Relaxed point defects in Sb2SeSnGa4 (I-4)

Each is one defect in a periodic cell, named by the atoms that it adds and removes. Nearby atoms may have rearranged, and its site needn't be the most stable one. Unless it was free, the lattice is the bulk crystal's, which may come from another functional.

Sb in place of one Sn atom (Ga48Sb25Se12Sn11, charge +1), relaxed in r2SCAN:
96
Lattice="-9.1575 -9.1575 -5.9952 9.1575 -9.1575 -5.9952 6.105 -6.105 11.9904" pbc="T T T"
Sb -0.005 -15.272 -9.009
Ga 1.501 -16.86 -7.536
Ga -1.496 -13.677 -7.535
Ga 4.596 -13.672 -7.523
Se -0.008 -18.293 -5.979
Sb 3.048 -15.281 -6.02
Sb -3.05 -15.244 -6.018
Se -0.003 -12.23 -5.979
Se 6.103 -12.212 -5.997
Ga 4.643 -16.798 -4.476
Ga 1.517 -13.702 -4.505
Ga 7.575 -13.713 -4.469
Ga -7.583 -10.704 -4.473
Ga -1.467 -10.696 -4.47
Ga 4.63 -10.71 -4.483
Ga -4.636 -7.616 -4.474
Ga 1.478 -7.617 -4.472
Ga 7.567 -7.624 -4.482
Sb 3.046 -18.312 -3.022
Sb 0.004 -15.264 -2.999
Sn 6.111 -15.261 -2.999
Sb -3.059 -12.216 -3.021
Sb 3.049 -12.212 -2.981
Sb 9.153 -12.204 -2.991
Sn -6.097 -9.172 -3.006
Sn 6.098 -9.165 -3.003
Sn -0.002 -9.149 -2.997
Sb -3.058 -6.106 -3.002
Sb 3.051 -6.1 -2.999
Ga 4.549 -19.895 -1.517
Ga 1.557 -16.783 -1.488
Ga 7.65 -16.737 -1.527
Ga 4.564 -13.805 -1.517
Ga -1.556 -13.744 -1.497
Ga -4.56 -10.636 -1.512
Ga 1.541 -10.613 -1.52
Ga 7.638 -10.624 -1.516
Ga -1.548 -7.682 -1.519
Ga 4.561 -7.696 -1.528
Ga 1.541 -4.523 -1.52
Sb 6.104 -18.317 -0.01
Se -3.03 -15.257 -0.019
Se 3.028 -15.265 -0.012
Se 9.157 -15.267 -0.005
Sb 0.021 -12.21 0.012
Sb 6.104 -12.216 0.001
Se -3.056 -9.155 -0.002
Se 3.056 -9.158 0
Sb -0.001 -6.102 0
Se 3.048 -3.054 0.001
Ga 1.592 -19.862 1.525
Ga 7.686 -19.862 1.518
Ga 4.519 -16.783 1.515
Ga 10.627 -16.771 1.522
Ga -4.517 -13.75 1.519
Ga 1.591 -13.759 1.542
Ga 7.691 -13.766 1.521
Ga -1.594 -10.668 1.524
Ga 4.53 -10.665 1.52
Ga 10.617 -10.676 1.52
Ga 1.582 -7.652 1.518
Ga 7.635 -7.663 1.497
Ga 4.506 -4.572 1.515
Sn 3.047 -18.309 2.999
Sn 9.153 -18.316 2.99
Sb -0.004 -15.258 3.008
Sb 6.097 -15.271 2.99
Sb 12.215 -15.266 2.987
Sn -3.06 -12.207 3
Sn 3.064 -12.203 3.004
Sn 9.159 -12.223 2.995
Sb -0.001 -9.163 2.987
Sb 6.105 -9.161 3.02
Sn 3.045 -6.109 2.996
Ga 7.613 -16.854 4.473
Ga 1.504 -16.848 4.483
Ga -1.515 -13.674 4.482
Ga 4.603 -13.685 4.472
Ga 10.711 -13.685 4.469
Ga 7.619 -10.764 4.478
Ga 1.505 -10.743 4.473
Ga 4.588 -7.569 4.477
Ga 1.505 -4.639 4.472
Sb 3.056 -15.263 5.991
Sb 9.158 -15.265 5.985
Se -0.001 -12.209 5.995
Se 6.107 -12.215 5.999
Se 12.206 -12.211 5.993
Sb 3.052 -9.16 5.993
Sb 9.136 -9.161 6.009
Sb 3.05 -3.057 5.99
Ga 4.637 -10.703 7.516
Ga 7.572 -7.604 7.532
Sn 6.103 -9.161 8.992
Ga 4.559 -7.694 10.466
Sb 6.102 -6.109 11.982

Sb in place of one Se atom (Ga48Sb25Se11Sn12, charge -1), relaxed in r2SCAN:
96
Lattice="-9.1575 -9.1575 -5.9952 9.1575 -9.1575 -5.9952 6.105 -6.105 11.9904" pbc="T T T"
Sb 0.018 -15.245 -9.026
Ga 1.525 -16.803 -7.53
Ga -1.501 -13.694 -7.521
Ga 4.611 -13.675 -7.501
Sb 0.002 -18.314 -6.001
Sb 3.074 -15.249 -6.002
Se -6.11 -12.195 -5.994
Se -0.005 -12.219 -5.997
Se 6.121 -12.201 -6.003
Sb 3.024 -9.179 -5.998
Ga -1.509 -16.796 -4.46
Ga 4.632 -16.818 -4.461
Ga 1.461 -13.739 -4.464
Ga 7.588 -13.74 -4.502
Ga -7.57 -10.683 -4.451
Ga -1.469 -10.708 -4.477
Ga 4.613 -10.709 -4.491
Ga -4.604 -7.621 -4.5
Ga 1.466 -7.613 -4.471
Ga 7.577 -7.626 -4.457
Sb 3.071 -18.335 -2.969
Sn -0.044 -15.254 -2.988
Sn 6.104 -15.254 -3.01
Sb -3.058 -12.206 -2.999
Sb 3.049 -12.223 -2.996
Sb 9.142 -12.227 -3.032
Sn -0.001 -9.164 -3.003
Sn 6.097 -9.2 -3.018
Sn -6.092 -9.109 -3.012
Sb -3.051 -6.101 -3.003
Sb 3.062 -6.112 -3.005
Ga 4.584 -19.891 -1.49
Ga 1.529 -16.732 -1.543
Ga 7.658 -16.708 -1.529
Ga -1.535 -13.768 -1.497
Ga 4.551 -13.809 -1.511
Ga 7.638 -10.665 -1.541
Ga -4.579 -10.618 -1.535
Ga 1.549 -10.625 -1.522
Ga -1.55 -7.701 -1.532
Ga 4.585 -7.698 -1.532
Ga 1.558 -4.524 -1.529
Se 3.059 -21.371 0.009
Sb 6.128 -18.289 -0.003
Se -3.044 -15.264 0.008
Se 3.033 -15.269 -0.003
Se 9.168 -15.25 -0.002
Sb -6.088 -12.224 0.003
Sb 0.003 -12.185 0.015
Sb 6.09 -12.226 -0.018
Se -3.056 -9.16 0
Se 3.063 -9.156 -0.004
Sb 0.009 -6.123 -0.027
Sb 6.092 -6.09 0.002
Ga 1.586 -19.856 1.519
Ga 7.696 -19.836 1.512
Ga 4.521 -16.767 1.517
Ga 10.622 -16.763 1.537
Ga -4.515 -13.755 1.517
Ga 1.585 -13.748 1.525
Ga 7.705 -13.728 1.522
Ga -1.587 -10.657 1.536
Ga 4.537 -10.662 1.525
Ga 10.666 -10.677 1.536
Ga 1.597 -7.645 1.516
Ga 4.522 -4.553 1.508
Sn 3.064 -18.321 2.994
Sn 9.166 -18.318 3.008
Sb 0.005 -15.261 2.997
Sb 6.111 -15.254 2.975
Sb 12.21 -15.253 3.003
Sn -3.054 -12.21 3.005
Sn 3.058 -12.2 2.994
Sn 9.2 -12.215 3.009
Sb 0.003 -9.144 2.995
Sb 6.08 -9.137 3.025
Sn 3.059 -6.095 2.996
Ga 1.518 -16.852 4.467
Ga 7.595 -16.853 4.462
Ga -1.503 -13.678 4.476
Ga 4.608 -13.675 4.459
Ga 10.687 -13.699 4.505
Ga 1.511 -10.733 4.471
Ga 7.623 -10.741 4.45
Ga 4.575 -7.573 4.5
Ga 1.508 -4.622 4.462
Sb -3.044 -15.258 5.993
Sb 3.077 -15.264 5.97
Se 0.01 -12.204 5.99
Se 6.109 -12.205 5.987
Sb 3.041 -9.156 6.012
Sb 9.159 -9.161 5.984
Ga 4.646 -10.701 7.518
Ga 7.588 -7.618 7.516
Sn 6.116 -9.156 8.991
Ga 4.573 -7.682 10.464
